Relaxed structures from a DFT study of the reaction Sn-O-H* + Hf(NMe2)4 → Sn-O-Hf(NMe2)3* + HNMe2 (next cycle's ligand exchange; following O-H* + SnCl4 → O-SnCl3* + HCl and then O-SnCl3* + H2O → O-SnCl2(OH)* + HCl and then O-SnCl2(OH)* + H2O → O-SnCl(OH)2* + HCl and then O-SnCl(OH)2* + H2O → O-Sn(OH)3* + HCl; the grafted Sn is bonded to one O and one OH of the surface) on α-cristobalite SiO2(101) with 4.9 single silanols per nm²

They can include metastable forms and reference structures, such as a clean host or a free molecule. Learned potentials proposed many of the starting structures, and made any amorphous part.

A slab (C6H35HfN3O67Si32Sn), relaxed in r2SCAN+rVV10 with the first 40 atoms held:
145
Lattice="12.8567 0 0 -2.0524 12.6918 0 0 0 32.5" pbc="T T F"
H 7.08 2.814 6
H 3.353 5.987 6
H -0.375 9.16 6
H 8.755 12.333 6
H 1.73 0.184 6.474
H 10.859 3.357 6.474
H 7.132 6.53 6.474
H 3.405 9.703 6.474
O 5.86 1.102 7.332
O 2.133 4.275 7.332
O 11.262 7.448 7.332
O 7.535 10.621 7.332
Si 6.589 2.542 7.355
Si 2.862 5.715 7.355
Si -0.866 8.888 7.355
Si 8.264 12.061 7.355
Si 2.254 0.295 7.843
O 9.267 0.518 7.774
Si 11.383 3.467 7.843
O 5.539 3.691 7.774
Si 7.656 6.64 7.843
O 1.812 6.864 7.774
Si 3.929 9.813 7.843
O 10.941 10.037 7.774
O 0 2.816 7.898
O 9.129 5.989 7.898
O 5.402 9.162 7.898
O 1.675 12.335 7.898
Si 5.232 0.017 8.345
O 2.383 1.84 8.29
Si 1.505 3.19 8.345
O 11.512 5.013 8.29
Si 10.634 6.363 8.345
O 7.785 8.186 8.29
Si 6.907 9.536 8.345
O 4.058 11.358 8.29
O 7.806 2.577 8.414
O 4.078 5.75 8.414
O 0.351 8.923 8.414
O 9.481 12.096 8.414
Si 10.778 11.238 8.847
Si 9.107 1.719 8.852
O 10.407 2.675 8.865
Si 5.377 4.895 8.857
O 6.683 5.845 8.862
Si 1.647 8.063 8.85
O 2.952 9.018 8.866
O -0.774 12.191 8.864
O 5.254 0.656 9.83
O 1.545 3.822 9.826
O 10.633 6.999 9.828
O 6.957 10.163 9.828
O 1.426 7.478 10.339
O 10.561 10.66 10.337
O 8.93 1.135 10.352
O 5.179 4.357 10.368
O 0.082 2.147 11.221
O 5.534 8.443 11.212
O 1.761 11.651 11.198
Si 4.579 0.384 11.267
Si 0.877 3.559 11.265
O 9.233 5.326 11.287
Si 9.998 6.754 11.29
Si 6.308 9.861 11.267
O -0.14 4.767 11.599
O 5.266 11.064 11.596
O 3.585 1.584 11.658
O 8.982 7.953 11.659
Si 9.422 1.34 11.882
Si 5.664 4.538 11.906
Si 1.935 7.659 11.864
Si 11.084 10.857 11.854
O 3.408 7.036 12.043
O -0.309 10.203 12.025
O 10.891 0.732 12.139
O 7.135 3.908 12.102
O -1.626 12.421 12.233
O 9.503 2.896 12.279
O 2.069 9.224 12.251
Si 1.224 10.602 12.32
O 5.756 0.353 12.393
Si 12.446 1.102 12.364
O 2.022 3.551 12.404
Si 8.673 4.281 12.399
O 5.77 6.087 12.358
O 11.189 6.775 12.381
Si 4.929 7.47 12.375
O 7.444 9.908 12.413
Si -0.37 5.888 12.747
Si 5.055 12.23 12.678
O 8.369 0.519 12.818
Si 3.358 2.725 12.799
O 4.629 3.721 12.841
O 0.911 6.875 12.84
Si 8.796 9.092 12.805
O 10.05 10.107 12.837
O -0.174 1.779 13.828
O 5.13 8.274 13.76
O 1.421 11.289 13.761
O 8.814 4.916 13.883
O 4.744 11.446 14.132
H 0.734 1.74 14.164
O 3.025 2.068 14.237
H 9.707 5.087 14.208
O -0.732 5.155 14.155
H 5.149 10.563 14.207
H -0.407 4.257 14.281
O 8.687 8.468 14.29
H 4.406 8.52 14.395
H 7.971 7.85 14.462
H 2.894 5.186 14.563
H 3.691 1.518 14.693
H 0.037 9.079 14.806
H -1.113 7.749 14.963
Sn 2.735 11.184 15.194
O 3.473 9.403 15.44
O 4.893 0.428 15.548
H 1.408 5.531 15.468
H 5.046 6.061 15.47
C -0.535 8.49 15.53
C 2.48 5.364 15.568
H -1.272 9.163 16
H 2.643 4.439 16.144
N 3.103 6.501 16.207
C 4.519 6.266 16.414
H 5.094 0.648 16.463
N 0.335 7.866 16.504
H -0.867 6.16 16.819
Hf 2.305 8.301 16.753
O 1.649 10.564 16.801
H 4.998 7.134 16.878
H 0.755 10.882 16.959
H 4.688 5.401 17.075
C -0.394 6.977 17.383
H -1.19 7.504 17.93
H 0.277 6.53 18.122
N 2.888 8.293 18.711
H 3.182 10.372 18.838
H 2.768 6.213 18.949
C 3.29 9.473 19.449
C 3.035 7.102 19.522
H 4.338 9.408 19.778
H 4.071 6.978 19.873
H 2.394 7.14 20.416
H 2.677 9.615 20.352

A slab (C6H35HfN3O67Si32Sn), relaxed in r2SCAN+rVV10 with the first 40 atoms held:
145
Lattice="12.8567 0 0 -2.0524 12.6918 0 0 0 32.5" pbc="T T F"
H 7.08 2.814 6
H 3.353 5.987 6
H -0.375 9.16 6
H 8.755 12.333 6
H 1.73 0.184 6.474
H 10.859 3.357 6.474
H 7.132 6.53 6.474
H 3.405 9.703 6.474
O 5.86 1.102 7.332
O 2.133 4.275 7.332
O 11.262 7.448 7.332
O 7.535 10.621 7.332
Si 6.589 2.542 7.355
Si 2.862 5.715 7.355
Si -0.866 8.888 7.355
Si 8.264 12.061 7.355
Si 2.254 0.295 7.843
O 9.267 0.518 7.774
Si 11.383 3.467 7.843
O 5.539 3.691 7.774
Si 7.656 6.64 7.843
O 1.812 6.864 7.774
Si 3.929 9.813 7.843
O 10.941 10.037 7.774
O 0 2.816 7.898
O 9.129 5.989 7.898
O 5.402 9.162 7.898
O 1.675 12.335 7.898
Si 5.232 0.017 8.345
O 2.383 1.84 8.29
Si 1.505 3.19 8.345
O 11.512 5.013 8.29
Si 10.634 6.363 8.345
O 7.785 8.186 8.29
Si 6.907 9.536 8.345
O 4.058 11.358 8.29
O 7.806 2.577 8.414
O 4.078 5.75 8.414
O 0.351 8.923 8.414
O 9.481 12.096 8.414
Si 9.108 1.72 8.849
Si 10.778 11.238 8.847
O 10.407 2.676 8.865
Si 5.377 4.894 8.857
O 6.683 5.845 8.863
Si 1.648 8.063 8.851
O 2.952 9.019 8.865
O -0.774 12.191 8.864
O 5.254 0.656 9.831
O 1.547 3.825 9.825
O 10.634 7 9.828
O 6.948 10.164 9.829
O 8.936 1.131 10.347
O 1.433 7.48 10.341
O 10.556 10.659 10.336
O 5.18 4.348 10.365
O 0.097 2.145 11.223
O 5.541 8.439 11.223
O 1.775 11.645 11.206
Si 4.583 0.382 11.27
Si 0.884 3.561 11.266
O 9.231 5.333 11.288
Si 10.001 6.757 11.292
Si 6.31 9.858 11.273
O -0.136 4.765 11.601
O 5.264 11.056 11.615
O 3.583 1.576 11.663
O 8.988 7.958 11.662
Si 9.438 1.344 11.872
Si 5.672 4.525 11.902
Si 1.942 7.659 11.867
Si 11.09 10.852 11.85
O 3.416 7.035 12.047
O -0.304 10.193 12.005
O 10.904 0.73 12.132
O 7.144 3.894 12.093
O -1.615 12.415 12.229
O 9.521 2.901 12.263
O 2.076 9.223 12.258
Si 1.223 10.597 12.323
O 5.768 0.364 12.391
Si 12.459 1.098 12.363
O 2.034 3.559 12.4
Si 8.679 4.278 12.393
O 5.777 6.073 12.35
O 11.193 6.772 12.383
Si 4.939 7.458 12.383
O 7.454 9.918 12.411
Si -0.365 5.888 12.749
Si 5.068 12.241 12.677
O 8.381 0.531 12.811
Si 3.36 2.721 12.8
O 4.645 3.702 12.842
O 0.915 6.875 12.839
Si 8.8 9.096 12.807
O 10.061 10.105 12.84
O -0.164 1.77 13.829
O 5.157 8.235 13.778
O 1.393 11.281 13.767
O 8.811 4.897 13.884
H 0.741 1.73 14.17
O 3.017 2.071 14.239
H 9.699 5.084 14.212
O -0.725 5.157 14.158
O 4.766 11.519 14.162
H -0.383 4.266 14.295
O 8.674 8.478 14.293
H 5.199 10.658 14.301
H 4.436 8.532 14.393
H 3.006 5.239 14.51
H 7.914 7.918 14.476
H 3.675 1.525 14.711
H -0.043 9.088 14.888
H -1.11 7.686 15.017
Sn 2.714 11.2 15.2
H 1.498 5.561 15.385
O 3.502 9.439 15.43
C 2.567 5.392 15.509
H 5.134 6.083 15.499
O 4.845 0.429 15.624
C -0.551 8.43 15.6
H 5.739 0.783 15.663
H 2.716 4.453 16.066
H -1.304 9.033 16.134
N 3.173 6.513 16.191
C 4.583 6.268 16.433
N 0.391 7.807 16.504
Hf 2.349 8.303 16.739
H -0.725 6.036 16.787
O 1.613 10.528 16.758
H 5.05 7.123 16.931
H 0.744 10.873 16.978
H 4.729 5.387 17.077
C -0.254 6.841 17.37
H 0.474 6.383 18.046
H -1.037 7.304 17.989
N 2.96 8.316 18.684
H 3.266 10.398 18.752
H 2.841 6.242 18.969
C 3.378 9.514 19.384
C 3.107 7.145 19.522
H 4.431 9.452 19.699
H 4.145 7.029 19.873
H 2.78 9.685 20.292
H 2.468 7.201 20.415

A slab (C6H35HfN3O67Si32Sn), relaxed in r2SCAN+rVV10 with the first 40 atoms held:
145
Lattice="12.8567 0 0 -2.0524 12.6918 0 0 0 32.5" pbc="T T F"
H 7.08 2.814 6
H 3.353 5.987 6
H -0.375 9.16 6
H 8.755 12.333 6
H 1.73 0.184 6.474
H 10.859 3.357 6.474
H 7.132 6.53 6.474
H 3.405 9.703 6.474
O 5.86 1.102 7.332
O 2.133 4.275 7.332
O 11.262 7.448 7.332
O 7.535 10.621 7.332
Si 6.589 2.542 7.355
Si 2.862 5.715 7.355
Si -0.866 8.888 7.355
Si 8.264 12.061 7.355
Si 2.254 0.294 7.843
O 9.266 0.518 7.774
Si 11.383 3.467 7.843
O 5.539 3.691 7.774
Si 7.656 6.64 7.843
O 1.812 6.864 7.774
Si 3.929 9.813 7.843
O 10.942 10.037 7.774
O 0 2.816 7.898
O 9.129 5.989 7.898
O 5.402 9.162 7.898
O 1.675 12.335 7.898
Si 5.232 0.017 8.345
O 2.383 1.84 8.29
Si 1.505 3.19 8.345
O 11.512 5.013 8.29
Si 10.634 6.363 8.345
O 7.785 8.186 8.29
Si 6.907 9.536 8.345
O 4.058 11.358 8.29
O 7.806 2.577 8.414
O 4.078 5.75 8.414
O 0.351 8.923 8.414
O 9.48 12.096 8.414
Si 9.108 1.72 8.85
Si 10.778 11.238 8.848
O 10.408 2.675 8.865
Si 5.377 4.894 8.858
O 6.683 5.845 8.863
Si 1.648 8.064 8.851
O 2.952 9.018 8.865
O -0.774 12.191 8.865
O 5.255 0.655 9.831
O 1.547 3.824 9.825
O 10.635 7 9.828
O 6.951 10.163 9.83
O 8.934 1.133 10.349
O 1.43 7.481 10.341
O 10.555 10.66 10.336
O 5.179 4.351 10.367
O 0.097 2.143 11.224
O 5.544 8.435 11.22
O 1.777 11.643 11.205
Si 4.584 0.38 11.27
Si 0.885 3.559 11.267
O 9.235 5.328 11.284
Si 10.003 6.754 11.291
Si 6.313 9.855 11.273
O -0.134 4.763 11.602
O 5.266 11.053 11.614
O 3.584 1.574 11.664
O 8.987 7.952 11.662
Si 9.436 1.343 11.875
Si 5.67 4.526 11.903
Si 1.941 7.658 11.866
Si 11.089 10.851 11.85
O 3.414 7.034 12.042
O -0.305 10.194 12.003
O 10.903 0.73 12.131
O 7.143 3.897 12.093
O -1.617 12.414 12.232
O 9.517 2.899 12.271
O 2.074 9.222 12.261
Si 1.223 10.596 12.322
O 5.769 0.361 12.391
Si 12.458 1.097 12.363
O 2.035 3.555 12.401
Si 8.679 4.278 12.393
O 5.774 6.074 12.357
O 11.194 6.77 12.382
Si 4.936 7.459 12.38
O 7.455 9.912 12.412
Si -0.364 5.885 12.75
Si 5.068 12.236 12.678
O 8.381 0.527 12.813
Si 3.361 2.718 12.801
O 4.645 3.7 12.843
O 0.916 6.872 12.84
Si 8.802 9.091 12.808
O 10.061 10.102 12.839
O -0.167 1.77 13.829
O 5.146 8.247 13.771
O 1.393 11.284 13.766
O 8.811 4.905 13.881
H 0.737 1.729 14.172
O 3.02 2.069 14.241
H 9.699 5.084 14.212
O -0.725 5.154 14.159
O 4.764 11.511 14.161
H -0.386 4.262 14.295
O 8.683 8.47 14.293
H 5.193 10.648 14.297
H 4.425 8.53 14.391
H 3.001 5.21 14.53
H 7.948 7.875 14.469
H 3.677 1.524 14.714
H -0.057 9.069 14.864
H -1.136 7.677 15.013
Sn 2.709 11.197 15.203
H 1.498 5.522 15.417
O 3.497 9.439 15.439
C 2.572 5.373 15.531
H 5.124 6.086 15.483
O 4.849 0.423 15.634
C -0.567 8.422 15.585
H 5.746 0.773 15.654
H 2.743 4.447 16.103
H -1.312 9.037 16.117
N 3.167 6.516 16.185
C 4.583 6.299 16.417
N 0.375 7.801 16.49
Hf 2.331 8.299 16.735
H -0.744 6.037 16.796
O 1.594 10.523 16.751
H 5.046 7.179 16.875
H 0.72 10.864 16.958
H 4.75 5.446 17.093
C -0.273 6.848 17.369
H -1.055 7.32 17.981
H 0.454 6.397 18.05
N 2.914 8.3 18.69
H 3.177 10.385 18.801
H 2.831 6.219 18.934
C 3.296 9.492 19.419
C 3.064 7.116 19.51
H 4.345 9.445 19.751
H 4.093 7.014 19.887
H 2.679 9.634 20.319
H 2.4 7.143 20.388

A slab (C6H35HfN3O67Si32Sn), relaxed in r2SCAN+rVV10 with the first 40 atoms held:
145
Lattice="12.8567 0 0 -2.0524 12.6918 0 0 0 32.5" pbc="T T F"
H 7.08 2.814 6
H 3.353 5.987 6
H -0.375 9.16 6
H 8.755 12.333 6
H 1.73 0.184 6.474
H 10.859 3.357 6.474
H 7.132 6.53 6.474
H 3.405 9.703 6.474
O 5.86 1.102 7.332
O 2.133 4.275 7.332
O 11.262 7.448 7.332
O 7.535 10.621 7.332
Si 6.589 2.542 7.355
Si 2.862 5.715 7.355
Si -0.866 8.888 7.355
Si 8.264 12.061 7.355
Si 2.254 0.294 7.843
O 9.266 0.518 7.774
Si 11.383 3.467 7.843
O 5.539 3.691 7.774
Si 7.656 6.64 7.843
O 1.812 6.864 7.774
Si 3.929 9.813 7.843
O 10.942 10.037 7.774
O 0 2.816 7.898
O 9.129 5.989 7.898
O 5.402 9.162 7.898
O 1.675 12.335 7.898
Si 5.232 0.017 8.345
O 2.383 1.84 8.29
Si 1.505 3.19 8.345
O 11.512 5.013 8.29
Si 10.634 6.363 8.345
O 7.785 8.186 8.29
Si 6.907 9.536 8.345
O 4.058 11.358 8.29
O 7.806 2.577 8.414
O 4.078 5.75 8.414
O 0.351 8.923 8.414
O 9.48 12.096 8.414
Si 1.645 8.063 8.847
Si 9.106 1.718 8.857
O 10.408 2.674 8.866
Si 5.377 4.896 8.86
O 6.684 5.844 8.862
O 2.953 9.014 8.866
Si 10.78 11.238 8.85
O -0.776 12.195 8.863
O 5.236 0.654 9.83
O 1.533 3.828 9.824
O 10.644 6.994 9.83
O 6.986 10.175 9.821
O 1.396 7.465 10.324
O 10.585 10.656 10.342
O 8.925 1.15 10.366
O 5.184 4.38 10.381
O 0.066 2.167 11.233
O 5.535 8.45 11.154
Si 6.312 9.865 11.245
O 1.71 11.695 11.241
Si 4.564 0.405 11.276
Si 0.862 3.578 11.263
O 9.238 5.31 11.273
Si 9.999 6.743 11.283
O -0.156 4.787 11.596
O 8.97 7.936 11.639
O 5.266 11.067 11.552
O 3.603 1.637 11.658
Si 1.917 7.682 11.839
Si 9.394 1.336 11.908
Si 5.642 4.583 11.925
Si 11.078 10.865 11.87
O 3.391 7.045 11.989
O -0.321 10.224 12.104
O 10.873 0.758 12.17
O 7.114 3.962 12.151
O 2.065 9.249 12.182
O -1.653 12.434 12.235
O 9.449 2.89 12.331
Si 4.899 7.511 12.324
O 5.763 0.361 12.375
Si 12.433 1.12 12.377
O 2.008 3.591 12.399
Si 8.663 4.3 12.409
O 5.752 6.135 12.373
O 11.17 6.773 12.398
O 7.426 9.888 12.414
Si 1.226 10.621 12.371
Si -0.369 5.908 12.747
Si 5.032 12.201 12.665
O 8.353 0.484 12.835
Si 3.341 2.763 12.803
O 0.902 6.906 12.835
Si 8.783 9.072 12.788
O 10.012 10.118 12.826
O 4.601 3.78 12.863
O 5.01 8.385 13.685
O -0.164 1.793 13.84
O 1.476 11.26 13.816
O 8.856 4.99 13.873
H 5.025 10.393 13.981
O 4.713 11.321 14.068
H 0.754 1.76 14.152
O 2.988 2.105 14.232
H 9.768 5.071 14.184
O -0.693 5.178 14.17
H -0.363 4.28 14.282
H 8.349 7.495 14.297
O 8.667 8.402 14.256
H 4.189 8.543 14.256
H 3.646 1.505 14.659
O 3.125 9.147 15.171
O 4.843 0.514 15.348
Sn 2.786 11.209 15.288
H 5.306 0.88 16.106
H 5.57 7.769 16.128
H 5.592 9.984 16.275
H 0.517 10.417 16.351
H 0.217 6.28 16.508
O 1.379 10.632 16.723
H 1.954 6.13 16.799
H 5.827 11.663 16.783
H 5.566 6.182 16.894
C 5.347 10.713 17.048
C 5.482 7.26 17.089
Hf 2.786 8.86 17.066
C 1.011 6.466 17.243
N 3.893 10.867 17.18
H -0.998 8.23 17.454
N 1.083 7.872 17.613
H 6.345 7.547 17.709
N 4.219 7.567 17.74
H 5.779 10.358 17.989
H 6.167 0.098 18.067
H 0.816 5.829 18.119
C -0.168 8.332 18.17
C 3.601 11.835 18.241
H 2.53 12.017 18.306
H -0.102 9.381 18.464
H 4.111 5.693 18.715
C 4.057 6.768 18.941
H -0.446 7.752 19.063
H 3.959 11.461 19.208
H 3.088 6.963 19.408
H 4.843 6.983 19.68
